Relaxed surfaces of InBi7S12 (Pm)

Miller indices refer to the conventional cell with roughly a = 11.2 Å, b = 4.0 Å, c = 11.0 Å, beta = 90.3°. A slab's termination, or an adsorbate's site, needn't be the most stable one. Unless it was free, the lattice is the bulk crystal's, which may come from another functional.

A (100) slab (7 Bi, 1 In and 12 S atoms), relaxed in r2SCAN+rVV10 with the first 6 atoms held:
20
Lattice="3.9417 0 0 0 10.7619 0 0 0 25.2121" pbc="T T F"
S 1.971 0.522 11.231
Bi 1.971 4.867 11.559
S 0 3.168 12.28
S 1.971 8.55 13.02
Bi 0 10.335 13.627
S 0 5.878 14.065
S 1.971 7.408 7.109
Bi 0 5.84 7.9
S 0 10.609 8.324
S 1.971 3.516 9.223
Bi 1.971 9.224 9.509
In 0 1.844 10.089
S 0 6.742 10.26
S 1.971 1.363 14.962
Bi 1.971 7.188 15.317
Bi 0 3.62 15.911
S 0 9.237 16.043
S 1.971 4.866 17.148
Bi 1.971 0.357 17.302
S 0 1.97 18.117

A (20-1) slab (21 Bi, 3 In and 36 S atoms), relaxed in r2SCAN+rVV10 with the first 22 atoms held:
60
Lattice="3.9417 0 0 0 24.4037 0 0 0 29.2562" pbc="T T F"
S 1.971 9.294 11.741
S 0 6.06 12.373
Bi 1.971 18.134 13.248
Bi 1.971 13.753 13.315
S 0 11.929 13.626
S 0 15.949 13.638
S 1.971 1.526 13.695
S 0 19.871 13.765
Bi 1.971 4.249 13.954
S 0 23.105 14.038
Bi 0 8.006 14.086
In 0 0.947 15.325
S 1.971 6.749 15.409
Bi 1.971 21.957 15.483
S 0 3.628 15.72
S 1.971 10.051 15.808
S 1.971 13.993 15.914
S 1.971 18.023 15.96
Bi 0 11.801 16.327
Bi 0 16.165 16.28
S 1.971 24.244 16.884
S 0 21.01 17.515
S 0 15.15 7.485
Bi 1.971 3.346 8.167
S 0 5.038 8.229
S 1.971 11.05 8.335
Bi 1.971 23.258 8.272
S 0 21.43 8.416
S 0 1.015 8.5
S 0 8.187 8.865
Bi 1.971 13.59 8.954
Bi 0 16.992 9.166
In 0 10.458 9.951
Bi 1.971 7.116 10.303
S 1.971 19.475 10.611
S 1.971 16.064 10.658
S 1.971 3.118 10.764
S 0 12.939 10.762
S 1.971 23.475 10.83
Bi 0 1.209 11.107
Bi 0 21.161 11.151
Bi 1.971 4.223 18.436
Bi 1.971 8.739 18.357
S 0 6.379 18.686
S 0 2.341 18.807
S 1.971 16.444 18.784
S 0 10.383 18.992
S 0 13.706 19.246
Bi 1.971 19.278 19.151
Bi 0 22.937 19.243
In 0 16.164 20.459
S 1.971 21.668 20.521
Bi 1.971 12.884 20.737
S 0 18.692 20.916
S 1.971 4.428 21.028
S 1.971 8.427 21.141
Bi 0 6.622 21.245
S 1.971 0.425 21.301
Bi 0 2.149 21.382
S 1.971 15.109 21.992

A (201) slab (21 Bi, 3 In and 36 S atoms), relaxed in r2SCAN+rVV10 with the first 22 atoms held:
60
Lattice="3.9417 0 0 0 24.5561 0 0 0 29.3965" pbc="T T F"
S 0 2.373 11.945
S 1.971 5.348 12.341
Bi 0 22.172 13.244
In 0 17.594 13.37
S 1.971 19.504 13.446
S 1.971 23.966 13.575
S 0 9.808 13.702
S 1.971 15.912 13.775
Bi 1.971 3.302 13.961
Bi 0 6.892 13.952
S 1.971 12.657 14.051
S 0 4.559 15.32
Bi 1.971 10.325 15.439
Bi 0 13.939 15.432
S 1.971 7.412 15.701
S 0 21.799 15.81
S 0 1.375 16.019
S 0 17.742 15.954
Bi 1.971 19.58 16.127
Bi 1.971 24.113 16.463
S 0 11.844 17.056
S 1.971 14.819 17.451
S 1.971 20.458 7.267
S 1.971 6.743 7.71
S 0 0.269 8.417
In 0 8.051 8.385
Bi 0 12.589 8.361
S 1.971 10.221 8.494
S 1.971 14.397 8.473
Bi 0 21.975 8.792
S 1.971 3.214 8.885
Bi 1.971 18.606 8.93
Bi 1.971 0.8 10.117
Bi 0 4.373 10.27
S 0 19.659 10.329
S 1.971 22.441 10.603
S 0 8.219 10.89
S 0 12.316 10.897
S 0 16.474 10.911
Bi 1.971 10.11 11.115
Bi 1.971 14.679 11.354
Bi 0 6.798 18.164
In 0 2.35 18.514
S 1.971 4.352 18.505
S 1.971 8.647 18.576
S 0 19.302 18.794
S 1.971 0.788 18.947
S 1.971 22.063 19.027
Bi 1.971 12.811 19.093
Bi 0 16.375 19.236
S 0 13.996 20.488
Bi 0 23.087 20.48
Bi 1.971 19.7 20.592
S 0 6.579 20.764
S 0 10.626 20.994
S 1.971 16.918 20.962
S 0 2.64 21.133
Bi 1.971 4.438 21.108
Bi 1.971 8.928 21.163
S 0 21.232 22.132

A (21-2) slab (28 Bi, 4 In and 48 S atoms), relaxed in r2SCAN+rVV10 with the first 26 atoms held:
80
Lattice="13.3405 0 0 -4.7285 13.2584 0 0 0 27.2037" pbc="T T F"
S 3.404 12.71 11.583
Bi 0.507 2.613 11.856
S 7.542 3.074 11.91
S 10.97 2.17 12.477
Bi 4.679 2.621 12.548
S 10.387 5.764 12.824
Bi -1.897 11.902 13.161
S 0.383 4.868 13.309
S 6.065 8.454 13.324
S 0.722 10.481 13.333
S -4.433 12.815 13.333
Bi 3.78 9.923 13.404
Bi 8.408 1.244 13.621
Bi 7.809 5.502 13.597
S -2.978 9.482 13.57
In 7.813 10.495 13.676
S 2.569 7.326 13.8
S 2.482 1.889 13.892
S 5.609 11.905 13.855
Bi 0.003 8.088 14.029
S 5.803 0.965 14.38
Bi 11.518 4.126 14.653
S 5.213 4.587 14.707
S 8.641 3.683 15.274
Bi 2.35 4.134 15.345
S 8.057 7.277 15.62
S 1.706 3.048 7.115
Bi -0.596 2.526 8.015
S 5.378 2.757 8.223
Bi 3.136 1.71 8.813
S 9.8 1.658 9.077
S 0.028 0.686 9.658
Bi 6.939 1.357 9.829
S -0.67 4.336 9.939
S 8.661 7.104 10.491
S 3.196 9.094 10.637
S -2.048 11.289 10.62
S 2.66 3.488 10.65
Bi 10.172 4.03 10.721
Bi 6.338 8.262 10.689
Bi 0.539 10.195 10.708
Bi 10.833 0.058 10.804
S -0.684 8.011 10.935
S 4.765 0.447 11.118
In -3.209 9.049 11.067
S 7.852 10.488 11.06
S 5.119 5.814 11.212
Bi 2.725 6.608 11.242
Bi 0.534 0.229 16.128
S -1.887 6.258 16.208
S 3.926 9.753 16.171
S 8.328 10.892 16.335
S 11.323 0.959 16.429
Bi 1.614 11.073 16.368
In 5.39 11.915 16.428
Bi 5.96 2.591 16.521
Bi 5.261 6.591 16.451
S -1.333 11.929 16.48
S 7.99 0.114 16.637
S 0.214 3.25 16.587
S 0.381 8.639 16.576
Bi -2.213 9.336 16.67
S 3.382 2.397 17.084
Bi 9.064 5.465 17.259
S 2.859 5.971 17.652
S 6.375 5.082 18.168
Bi -0.173 5.015 18.459
S 5.781 11.754 18.916
Bi 8.364 10.823 18.961
S 1.568 10.959 18.986
S -3.858 13.09 18.982
Bi 11.239 1.251 19.141
S 10.933 3.956 19.054
Bi -0.971 12.165 19.052
In 2.752 13.208 19.093
S 5.241 1.092 19.23
Bi 3.51 3.984 19.184
S -2.442 9.426 19.157
S 8.905 1.565 20.136
S 1.189 3.541 20.109

A (21-2) slab (42 Bi, 6 In and 72 S atoms), relaxed in r2SCAN+rVV10 with the first 26 atoms held:
120
Lattice="13.3405 0 0 -4.7285 13.2584 0 0 0 32.7973" pbc="T T F"
S 5.803 0.965 14.38
Bi 11.518 4.126 14.653
S 5.213 4.587 14.707
S 8.641 3.683 15.274
Bi 2.35 4.134 15.345
S 8.057 7.277 15.62
Bi 0.502 0.157 15.958
S 11.307 1.07 16.13
S -1.947 6.381 16.106
S 3.736 9.967 16.121
S -1.608 11.994 16.13
Bi 1.45 11.436 16.201
Bi 6.078 2.757 16.418
Bi 5.48 7.015 16.393
S 8.033 10.995 16.367
In 5.484 12.008 16.473
S 0.239 8.839 16.597
S 8.008 0.16 16.652
S 0.153 3.402 16.689
Bi -2.326 9.601 16.826
S 3.473 2.478 17.177
Bi 9.189 5.639 17.45
S 2.883 6.1 17.504
S 6.312 5.196 18.07
Bi 0.02 5.647 18.142
S 5.728 8.79 18.417
S 1.701 2.986 7.062
Bi -0.592 2.489 7.986
S 5.407 2.686 8.19
Bi 3.157 1.658 8.764
S 9.784 1.567 9.011
S 0.053 0.672 9.672
Bi 6.887 1.187 9.766
S -0.704 4.307 9.892
S 2.678 3.494 10.558
S 8.684 7.09 10.565
S 3.263 9.064 10.634
S -2.073 11.13 10.55
Bi 10.11 3.928 10.665
Bi 6.355 8.239 10.727
Bi 0.473 10.22 10.742
Bi 10.857 0.013 10.756
S 7.84 10.509 10.997
S 4.688 0.404 11.098
S -0.618 7.941 11.102
In -3.208 8.992 11.214
S 5.163 5.79 11.29
Bi 2.78 6.617 11.325
S 3.401 12.526 11.598
S 7.471 2.913 11.721
Bi 0.548 2.619 11.76
S 10.916 2.118 12.393
Bi 4.645 2.658 12.496
S 10.398 5.634 12.802
Bi -1.944 11.956 13.163
S 0.369 4.899 13.326
Bi 3.81 10.034 13.266
S 0.667 10.461 13.327
S -4.455 12.904 13.324
S 6.124 8.536 13.365
Bi 8.343 1.079 13.529
Bi 7.822 5.539 13.614
In 7.756 10.586 13.561
S -3.084 9.574 13.716
S 2.454 1.923 13.881
S 2.62 7.382 13.872
Bi 0.027 7.881 13.913
S 5.616 12.016 13.899
Bi 11.487 1.645 18.72
S 0.82 0.172 18.938
S 9.045 7.887 18.897
S 1.508 11.406 18.909
S 5.702 12.463 19.078
Bi -0.796 12.821 19.087
In 7.888 0.238 19.175
S 9.014 2.527 19.203
Bi 3.678 4.211 19.168
Bi 3.16 8.592 19.303
S -2.051 10.277 19.38
Bi 8.724 10.974 19.438
S 5.713 1.624 19.544
S 11.175 4.931 19.461
S 1.108 4.012 19.95
Bi 6.836 7.129 20.208
S 0.64 7.578 20.509
Bi -2.313 7.175 20.963
S 4.015 6.716 21.06
S 3.335 10.237 21.43
S -0.825 12.651 21.708
Bi 1.482 0.672 21.81
S 6.739 9.199 21.906
S 8.168 0.554 21.999
Bi 9.166 3.096 22.016
S 11.956 1.491 22.11
In 5.415 1.575 22.098
S 3.214 2.944 22.063
S 8.885 6.198 22.12
S 8.939 11.471 22.065
Bi 6.33 12.063 22.095
S 6.617 3.893 22.2
Bi 1.376 5.465 22.23
Bi 0.641 9.477 22.318
S -1.261 5.332 22.633
Bi 4.437 8.405 23.056
S -1.815 8.823 23.393
S 1.713 7.884 23.966
Bi 8.549 7.86 24.101
S 1.569 0.486 24.5
Bi 8.415 0.24 24.585
S 5.433 1.409 24.611
Bi 12.539 1.762 24.646
In 3.012 2.603 24.564
S 5.858 12.003 24.615
S 9.428 2.543 24.749
S 6.296 6.868 24.727
S 0.632 3.859 24.771
Bi -1.157 6.752 24.823
Bi 6.394 4.152 24.858
S 3.976 4.677 25.388
S 9.826 6.266 25.671
